Relaxed surfaces of NiPt3Si4 (Pm)

Miller indices refer to the conventional cell with roughly a = 5.5 Å, b = 3.5 Å, c = 5.9 Å, beta = 90.2°. A slab's termination, or an adsorbate's site, needn't be the most stable one. Unless it was free, the lattice is the bulk crystal's, which may come from another functional.

A (011) slab (3 Ni, 9 Pt and 12 Si atoms), relaxed in RPBE with the first 14 atoms held:
24
Lattice="5.5341 0 0 0.0216 6.9748 0 0 0 22.4755" pbc="T T F"
Si 3.732 0.296 5.964
Si 4.619 3.826 6.042
Pt 5.524 1.637 6.857
Pt 2.77 5.235 6.854
Pt 2.794 2.349 7.055
Ni 5.479 5.798 7.142
Si 1.727 0.256 7.85
Si 0.968 3.813 7.857
Si 3.824 5.591 8.937
Si 4.612 2.208 9
Pt 5.526 0.016 9.776
Pt 2.771 3.591 9.829
Ni 5.545 4.116 10.144
Pt 2.746 0.655 10.16
Si 1.692 5.54 10.939
Si 1.002 2.139 10.98
Si 3.79 3.905 12.092
Si 4.561 0.513 12.151
Pt 2.708 1.911 12.941
Pt 0.034 5.307 12.852
Ni 0.007 2.511 12.977
Pt 2.759 6.014 13.048
Si 1.752 3.926 13.926
Si 0.915 0.504 13.955

A (011) slab (3 Ni, 9 Pt and 12 Si atoms), relaxed in RPBE with the first 14 atoms held:
24
Lattice="5.5341 0 0 0.0216 6.9748 0 0 0 22.4755" pbc="T T F"
Si 0.911 0.485 5.99
Si 1.75 3.91 6.023
Ni 5.525 2.496 6.939
Pt 2.767 6.003 6.875
Pt 2.699 1.9 7.024
Pt 0.039 5.296 7.115
Si 4.551 0.498 7.815
Si 3.796 3.889 7.874
Si 0.943 2.121 8.937
Si 1.75 5.524 8.987
Pt 2.746 0.655 9.816
Ni 5.545 4.116 9.832
Pt 2.771 3.591 10.147
Pt 5.526 0.016 10.199
Si 4.544 2.172 10.949
Si 3.864 5.562 10.993
Si 1.73 0.244 12.121
Si 0.955 3.797 12.107
Ni 5.479 5.785 12.822
Pt 2.785 2.336 12.921
Pt 5.513 1.628 13.084
Pt 2.775 5.219 13.075
Si 4.611 3.812 13.926
Si 3.735 0.272 13.985

A (011) slab with C added as an adsorbate (1 C, 3 Ni, 9 Pt and 12 Si atoms), relaxed in RPBE with the first 14 atoms held:
25
Lattice="5.5341 0 0 0.0216 6.9748 0 0 0 22.4755" pbc="T T F"
Si 3.732 0.296 5.964
Si 4.619 3.826 6.042
Pt 5.524 1.637 6.857
Pt 2.77 5.235 6.854
Pt 2.794 2.349 7.055
Ni 5.479 5.798 7.142
Si 1.727 0.256 7.85
Si 0.968 3.813 7.857
Si 3.824 5.591 8.937
Si 4.612 2.208 9
Pt 5.526 0.016 9.776
Pt 2.771 3.591 9.829
Ni 5.545 4.116 10.144
Pt 2.746 0.655 10.16
Si 0.971 2.127 10.91
Si 1.709 5.536 10.976
Si 4.574 0.461 12.113
Si 3.788 3.89 12.101
Pt 2.743 1.82 12.844
Ni 5.531 2.513 12.908
Pt 0.024 5.323 12.975
Pt 2.773 5.897 13.176
Si 0.958 0.482 13.907
Si 1.693 3.825 14.042
C 1.195 2.166 14.585

A (011) slab with C added as an adsorbate (1 C, 3 Ni, 9 Pt and 12 Si atoms), relaxed in RPBE with the first 14 atoms held:
25
Lattice="5.5341 0 0 0.0216 6.9748 0 0 0 22.4755" pbc="T T F"
Si 0.911 0.485 5.99
Si 1.75 3.91 6.023
Ni 5.525 2.496 6.939
Pt 2.767 6.003 6.875
Pt 2.699 1.9 7.024
Pt 0.039 5.296 7.115
Si 4.551 0.498 7.815
Si 3.796 3.889 7.874
Si 0.943 2.121 8.937
Si 1.75 5.524 8.987
Pt 2.746 0.655 9.816
Ni 5.545 4.116 9.832
Pt 2.771 3.591 10.147
Pt 5.526 0.016 10.199
Si 4.582 2.188 10.948
Si 3.823 5.592 10.939
Si 1.718 0.317 12.111
Si 0.927 3.827 12.07
Ni 5.474 5.9 12.776
Pt 2.692 5.223 12.993
Pt 2.774 2.322 13.079
Pt 5.538 1.755 13.19
Si 4.586 3.891 13.941
Si 3.837 0.252 13.992
C 4.441 5.595 14.562

A (011) slab with C added as an adsorbate (1 C, 3 Ni, 9 Pt and 12 Si atoms), relaxed in RPBE with the first 14 atoms held:
25
Lattice="5.5341 0 0 0.0216 6.9748 0 0 0 22.4755" pbc="T T F"
Si 3.732 0.296 5.964
Si 4.619 3.826 6.042
Pt 5.524 1.637 6.857
Pt 2.77 5.235 6.854
Pt 2.794 2.349 7.055
Ni 5.479 5.798 7.142
Si 1.727 0.256 7.85
Si 0.968 3.813 7.857
Si 3.824 5.591 8.937
Si 4.612 2.208 9
Pt 5.526 0.016 9.776
Pt 2.771 3.591 9.829
Ni 5.545 4.116 10.144
Pt 2.746 0.655 10.16
Si 1.719 5.526 10.877
Si 0.976 2.125 11.013
Si 4.587 0.553 12.134
Si 3.786 3.87 12.081
Pt 0.035 5.269 12.73
Pt 2.81 6.078 12.931
Pt 2.722 1.983 13.122
Ni 0.02 2.421 13.077
Si 1.66 3.955 13.973
Si 0.94 0.399 14.09
C 1.36 5.65 14.626

A (011) slab with O added as an adsorbate (3 Ni, 1 O, 9 Pt and 12 Si atoms), relaxed in RPBE with the first 14 atoms held:
25
Lattice="5.5341 0 0 0.0216 6.9748 0 0 0 22.4755" pbc="T T F"
Si 0.911 0.485 5.99
Si 1.75 3.91 6.023
Ni 5.525 2.496 6.939
Pt 2.767 6.003 6.875
Pt 2.699 1.9 7.024
Pt 0.039 5.296 7.115
Si 4.551 0.498 7.815
Si 3.796 3.889 7.874
Si 0.943 2.121 8.937
Si 1.75 5.524 8.987
Pt 2.746 0.655 9.816
Ni 5.545 4.116 9.832
Pt 2.771 3.591 10.147
Pt 5.526 0.016 10.199
Si 3.798 5.601 10.872
Si 4.504 2.103 11.104
Si 0.921 3.525 12.14
Si 1.763 0.248 12.233
Ni 0.047 5.576 12.45
Pt 2.773 2.312 12.929
Pt 2.778 5.172 12.925
Pt 5.424 1.445 13.384
Si 4.565 3.764 13.939
Si 4.493 6.338 14.281
O 4.772 4.919 15.236

A (011) slab with O added as an adsorbate (3 Ni, 1 O, 9 Pt and 12 Si atoms), relaxed in RPBE with the first 14 atoms held:
25
Lattice="5.5341 0 0 0.0216 6.9748 0 0 0 22.4755" pbc="T T F"
Si 3.732 0.296 5.964
Si 4.619 3.826 6.042
Pt 5.524 1.637 6.857
Pt 2.77 5.235 6.854
Pt 2.794 2.349 7.055
Ni 5.479 5.798 7.142
Si 1.727 0.256 7.85
Si 0.968 3.813 7.857
Si 3.824 5.591 8.937
Si 4.612 2.208 9
Pt 5.526 0.016 9.776
Pt 2.771 3.591 9.829
Ni 5.545 4.116 10.144
Pt 2.746 0.655 10.16
Si 1.682 5.555 10.909
Si 1.004 2.105 10.974
Si 3.848 3.967 12.081
Si 4.682 0.618 12.219
Pt 2.731 2.011 12.832
Ni 5.531 2.647 12.858
Pt 0.102 5.436 12.852
Pt 2.857 6.053 12.924
Si 1.699 3.845 13.886
Si 1.436 6.154 14.919
O 1.752 4.524 15.434

A (011) slab with O added as an adsorbate (3 Ni, 1 O, 9 Pt and 12 Si atoms), relaxed in RPBE with the first 14 atoms held:
25
Lattice="5.5341 0 0 0.0216 6.9748 0 0 0 22.4755" pbc="T T F"
Si 3.732 0.296 5.964
Si 4.619 3.826 6.042
Pt 5.524 1.637 6.857
Pt 2.77 5.235 6.854
Pt 2.794 2.349 7.055
Ni 5.479 5.798 7.142
Si 1.727 0.256 7.85
Si 0.968 3.813 7.857
Si 3.824 5.591 8.937
Si 4.612 2.208 9
Pt 5.526 0.016 9.776
Pt 2.771 3.591 9.829
Ni 5.545 4.116 10.144
Pt 2.746 0.655 10.16
Si 1.69 5.541 10.936
Si 0.99 2.133 10.958
Si 3.787 3.894 12.099
Si 4.552 0.513 12.157
Pt 0.025 5.33 12.842
Pt 2.666 1.891 12.931
Ni 5.512 2.51 12.932
Pt 2.758 5.988 13.066
Si 1.725 3.898 13.815
Si 0.985 0.468 14.047
O 0.353 0.724 15.448

A (011) slab (3 Ni, 9 Pt and 12 Si atoms), relaxed in RPBE with the first 14 atoms held:
24
Lattice="5.5341 0 0 0.0216 6.9748 0 0 0 22.4755" pbc="T T F"
Si 3.732 0.296 5.964
Si 4.619 3.826 6.042
Pt 5.524 1.637 6.857
Pt 2.77 5.235 6.854
Pt 2.794 2.349 7.055
Ni 5.479 5.798 7.142
Si 1.727 0.256 7.85
Si 0.968 3.813 7.857
Si 3.824 5.591 8.937
Si 4.612 2.208 9
Pt 5.526 0.016 9.776
Pt 2.771 3.591 9.829
Ni 5.545 4.116 10.144
Pt 2.746 0.655 10.16
Si 1.7 5.549 10.921
Si 1.002 2.118 10.984
Si 3.797 3.935 12.074
Si 4.654 0.614 12.23
Pt 0.064 5.404 12.759
Pt 2.687 1.991 12.86
Ni 5.521 2.639 12.879
Pt 2.853 6.046 12.96
Si 1.694 3.851 13.986
Si 1.317 6.068 14.825
